Relaxed structures: P212121 BeO2H2(011) on R-3m KSmS2(10-14)

2 cells of BeO2H2(011) on 2 of KSmS2(10-14), with [01-1] along [1-210]; the film is strained by −1.1% and −1.9% in the plane and +0.9% along its normal. The learned potential PET-MAD placed the film on the substrate, for up to three pairs of terminations. DFT then relaxed up to 6 Å on each side of the interface, with the rest of the substrate held and the rest of the film rigid, and the same atoms of each slab alone.

The interface (32 Be, 64 H, 14 K, 64 O, 28 S and 14 Sm atoms), relaxed in r2SCAN+rVV10:
216
Lattice="8.2287 0 0 0 8.6984 0 0 0 48" pbc="T T F"
K 0.004 5.795 6.636
K 4.119 5.795 6.636
S 2.059 8.332 6.614
S 6.173 8.332 6.614
Sm 0 1.358 6.986
Sm 4.115 1.358 6.986
S 2.057 3.274 6.96
S 6.171 3.274 6.96
S -0.001 1.486 9.618
S 4.114 1.486 9.618
Sm 2.057 3.388 9.701
Sm 6.171 3.388 9.701
K 2.057 7.685 9.691
K 6.171 7.685 9.691
S 4.113 5.24 9.882
S 8.227 5.24 9.882
S 2.057 3.343 12.464
S 6.171 3.343 12.464
K 0 0.914 12.63
K 4.114 0.914 12.63
Sm 0 5.263 12.63
Sm 4.114 5.263 12.63
S 2.057 7.184 12.796
S 6.171 7.184 12.796
S 0 5.289 15.449
S 4.114 5.289 15.449
K 2.057 2.86 15.615
K 6.171 2.86 15.615
Sm 2.057 7.209 15.615
Sm 6.171 7.209 15.615
S 0 0.431 15.78
S 4.114 0.431 15.78
S 2.057 7.235 18.434
S 6.171 7.235 18.434
Sm 0 0.457 18.599
Sm 4.114 0.457 18.599
K 0 4.806 18.599
K 4.114 4.806 18.599
S 2.057 2.377 18.765
S 6.171 2.377 18.765
S 0.008 0.45 21.425
S 4.127 0.46 21.38
K 2.057 6.716 21.469
Sm 2.062 2.363 21.561
Sm 6.197 2.355 21.603
K 6.207 6.737 21.622
S 4.149 4.281 21.692
S 8.215 4.298 21.77
S 2.054 2.372 24.334
S 2.074 6.196 24.411
K 4.256 8.557 24.375
S 6.229 2.414 24.455
Sm 4.125 4.305 24.472
Sm 0.075 4.353 24.532
K 0.103 8.653 24.775
S 6.268 6.149 25.183
H 1.78 2.157 26.516
H 1.853 6.462 26.473
O 3.442 4.205 26.685
O 3.482 8.567 26.739
H 2.999 0.709 26.804
H 3.002 5.067 26.843
H 4.71 0.23 27.205
H 4.887 4.556 27.245
Be 6.804 5.686 27.317
O 0.001 4.83 27.409
O 2.017 6.445 27.449
O 2.025 2.077 27.459
O 8.198 0.509 27.654
H 7.938 3.95 27.716
O 5.562 0.442 27.824
Be 6.844 1.244 27.818
H 7.975 8.257 27.781
Be 2.999 3.263 27.928
O 5.628 4.767 27.866
Be 3.001 7.62 27.933
O 6.934 6.952 28.342
H 4.573 1.786 28.378
Be 1.234 5.42 28.396
H 4.586 6.108 28.376
Be 1.276 1.064 28.473
O 6.93 2.597 28.571
O 4.291 2.67 28.694
O 4.291 6.986 28.693
Be 5.652 7.865 28.82
Be 5.653 3.56 28.912
O 2.143 4.191 28.95
O 2.158 8.524 29
H 7.552 6.694 29.06
H 7.657 2.487 29.231
H 1.244 7.142 29.645
H 1.337 2.824 29.681
O 0.935 1.941 29.837
H 2.527 4.44 29.813
O 0.874 6.246 29.803
H 2.544 0.034 29.873
H 4.095 2.213 30.403
O 5.787 4.114 30.41
H 4.109 6.559 30.393
O 5.823 8.409 30.356
H 5.435 0.6 30.48
H 5.396 5 30.558
H 7.421 0.156 30.928
H 7.401 4.534 30.937
Be 1.1 1.343 31.346
O 4.479 2.015 31.279
Be 1.1 5.692 31.346
O 4.479 6.365 31.279
O 2.441 0.445 31.598
O 8.042 0.396 31.643
O 8.042 4.745 31.643
O 2.441 4.794 31.598
Be 5.44 3.226 31.74
Be 5.44 7.575 31.74
H 2.112 3.913 31.896
H 2.112 8.262 31.896
H 6.991 1.751 32.163
H 6.991 6.1 32.163
Be 3.739 1.036 32.337
Be 3.739 5.386 32.337
O 1.127 2.559 32.421
O 1.127 6.908 32.421
O 6.736 2.631 32.493
O 6.736 6.981 32.493
Be 8.089 3.526 32.717
Be 8.089 7.875 32.717
O 4.704 4.181 32.815
O 4.704 8.53 32.815
H 1.751 2.392 33.153
H 1.751 6.741 33.153
H 3.847 2.798 33.523
H 3.847 7.147 33.523
H 5.096 0.034 33.692
O 3.426 1.928 33.694
H 5.096 4.383 33.692
O 3.426 6.277 33.694
H 6.602 2.179 34.231
O 0.021 4.088 34.222
H 6.602 6.528 34.231
O 0.021 8.437 34.222
H 7.935 0.639 34.39
H 7.935 4.988 34.39
H 1.703 0.131 34.757
H 1.703 4.48 34.757
O 6.955 2.015 35.128
O 6.955 6.365 35.128
Be 3.576 1.343 35.195
Be 3.576 5.692 35.195
O 4.917 0.445 35.447
O 4.917 4.794 35.447
O 2.289 0.396 35.492
O 2.289 4.745 35.492
Be 7.916 3.226 35.59
Be 7.916 7.575 35.59
H 4.588 3.913 35.745
H 4.588 8.262 35.745
H 1.238 1.751 36.012
H 1.238 6.1 36.012
Be 6.214 1.036 36.186
Be 6.214 5.386 36.186
O 0.983 2.631 36.343
O 3.603 2.559 36.27
O 3.603 6.908 36.27
O 0.983 6.981 36.343
Be 2.336 3.526 36.566
Be 2.336 7.875 36.566
O 7.18 4.181 36.664
O 7.18 8.53 36.664
H 4.227 2.392 37.002
H 4.227 6.741 37.002
H 6.279 2.798 37.403
H 6.279 7.147 37.403
H 7.563 0.025 37.541
O 5.893 1.912 37.547
H 7.563 4.374 37.541
O 5.893 6.262 37.547
H 0.777 2.231 38.138
O 2.467 4.126 38.078
H 0.777 6.58 38.138
O 2.467 8.475 38.078
H 2.053 0.653 38.208
H 2.053 5.002 38.208
H 4.07 0.325 38.67
H 4.07 4.674 38.67
O 1.182 2.038 39.001
O 1.182 6.387 39.001
Be 6.087 1.338 39.065
Be 6.087 5.687 39.065
O 4.796 0.349 39.326
O 7.419 0.402 39.258
O 4.796 4.698 39.326
O 7.419 4.751 39.258
Be 2.129 3.251 39.44
Be 2.129 7.6 39.44
H 7.114 3.873 39.584
H 7.114 8.222 39.584
Be 4.861 3.302 39.989
Be 4.861 7.651 39.989
Be 0.413 1.063 40.063
O 6.136 2.536 40.122
Be 0.413 5.413 40.063
O 6.136 6.885 40.122
H 3.574 1.704 40.179
O 3.461 2.662 40.158
H 3.574 6.053 40.179
O 3.461 7.011 40.158
O 1.444 4.251 40.526
O 1.444 8.601 40.526
H 7.076 2.259 40.885
H 7.076 6.609 40.885
H 1.933 0.053 41.336
O 8.087 1.911 41.333
H 1.933 4.403 41.336
O 8.087 6.26 41.333
H 0.353 2.732 41.45
H 0.353 7.081 41.45

The strained slab of P212121 BeO2H2(011) alone (32 Be, 64 H and 64 O atoms), relaxed in r2SCAN+rVV10:
160
Lattice="8.2287 0 0 0 8.6984 0 0 0 28" pbc="T T F"
H 3.037 0.583 6.609
O 3.543 4.11 6.619
H 3.036 4.939 6.605
O 3.548 8.454 6.621
H 1.488 2.259 6.657
H 1.488 6.606 6.655
H 4.499 0.067 6.997
H 4.491 4.431 6.995
O 2.041 2.031 7.408
O 2.04 6.378 7.406
O 5.547 0.404 7.845
O 8.218 0.484 7.784
H 8.056 3.876 7.807
O 5.547 4.752 7.846
O 8.22 4.831 7.782
H 8.054 8.227 7.808
Be 3.048 3.203 7.911
Be 3.046 7.551 7.913
Be 6.828 1.151 7.955
Be 6.83 5.498 7.955
H 4.625 1.687 8.356
H 4.625 6.033 8.354
Be 1.319 1.048 8.511
Be 1.321 5.396 8.51
O 6.91 2.561 8.597
O 6.908 6.908 8.595
O 4.286 2.57 8.678
O 4.285 6.916 8.675
Be 5.6 3.539 8.867
Be 5.598 7.886 8.863
O 2.271 4.182 8.957
O 2.268 8.531 8.959
H 7.624 2.515 9.265
H 7.623 6.859 9.263
H 1.402 2.813 9.728
H 1.41 7.16 9.726
H 2.665 0.025 9.829
H 2.667 4.376 9.828
O 0.991 1.933 9.857
O 0.998 6.282 9.857
H 4.128 2.182 10.412
O 5.773 4.083 10.405
H 4.128 6.53 10.412
O 5.771 8.429 10.402
H 5.391 0.619 10.559
H 5.394 4.971 10.559
H 7.408 0.165 10.968
H 7.409 4.514 10.968
O 4.493 2.004 11.302
O 4.493 6.353 11.302
Be 1.114 1.331 11.37
Be 1.114 5.68 11.37
O 2.455 0.433 11.621
O 2.455 4.782 11.621
O 8.056 0.384 11.666
O 8.056 4.733 11.666
Be 5.454 3.215 11.764
Be 5.454 7.564 11.764
H 2.127 3.901 11.92
H 2.127 8.25 11.92
H 7.005 1.739 12.187
H 7.005 6.088 12.187
Be 3.753 1.024 12.361
O 1.141 2.547 12.445
Be 3.753 5.374 12.361
O 1.141 6.896 12.445
O 6.75 2.62 12.517
O 6.75 6.969 12.517
Be 8.103 3.514 12.741
Be 8.103 7.863 12.741
O 4.718 4.169 12.838
O 4.718 8.518 12.838
H 1.765 2.38 13.176
H 1.765 6.729 13.176
H 3.861 2.786 13.547
H 3.861 7.135 13.547
H 5.111 0.023 13.715
O 3.44 1.917 13.717
H 5.111 4.372 13.715
O 3.44 6.266 13.717
O 0.035 4.076 14.245
O 0.035 8.425 14.245
H 6.616 2.167 14.255
H 6.616 6.516 14.255
H 7.949 0.627 14.414
H 7.949 4.976 14.414
H 1.717 0.119 14.781
H 1.717 4.468 14.781
Be 3.59 1.331 15.219
O 6.969 2.004 15.151
Be 3.59 5.68 15.219
O 6.969 6.353 15.151
O 2.304 0.384 15.516
O 4.931 0.433 15.471
O 2.304 4.733 15.516
O 4.931 4.782 15.471
Be 7.93 3.215 15.613
Be 7.93 7.564 15.613
H 4.603 3.901 15.769
H 4.603 8.25 15.769
H 1.253 1.739 16.036
H 1.253 6.088 16.036
Be 6.229 1.024 16.21
Be 6.229 5.374 16.21
O 3.617 2.547 16.294
O 3.617 6.896 16.294
O 0.997 2.62 16.366
O 0.997 6.969 16.366
Be 2.35 3.514 16.59
Be 2.35 7.863 16.59
O 7.194 4.169 16.688
O 7.194 8.518 16.688
H 4.241 2.38 17.026
H 4.241 6.729 17.026
H 6.293 2.786 17.427
H 6.293 7.135 17.427
H 7.577 0.013 17.565
O 5.907 1.901 17.571
H 7.577 4.362 17.565
O 5.907 6.25 17.571
O 2.481 4.114 18.102
O 2.481 8.463 18.102
H 2.067 0.641 18.231
H 0.791 2.219 18.162
H 2.067 4.99 18.231
H 0.791 6.569 18.162
H 4.084 0.313 18.694
H 4.084 4.663 18.694
O 1.196 2.026 19.025
O 1.196 6.375 19.025
Be 6.101 1.326 19.089
Be 6.101 5.675 19.089
O 4.81 0.337 19.35
O 7.434 0.39 19.282
O 4.81 4.687 19.35
O 7.434 4.739 19.282
Be 2.143 3.239 19.463
Be 2.143 7.588 19.463
H 7.128 3.861 19.608
H 7.128 8.21 19.608
Be 4.875 3.29 20.013
Be 4.875 7.639 20.013
Be 0.427 1.052 20.086
O 6.15 2.524 20.146
Be 0.427 5.401 20.086
O 6.15 6.873 20.146
H 3.588 1.692 20.203
O 3.476 2.65 20.182
H 3.588 6.042 20.203
O 3.476 6.999 20.182
O 1.458 4.239 20.549
O 1.458 8.589 20.549
H 7.09 2.248 20.909
H 7.09 6.597 20.909
H 1.947 0.042 21.359
O 8.102 1.899 21.357
H 1.947 4.391 21.359
O 8.102 6.248 21.357
H 0.368 2.72 21.474
H 0.368 7.069 21.474
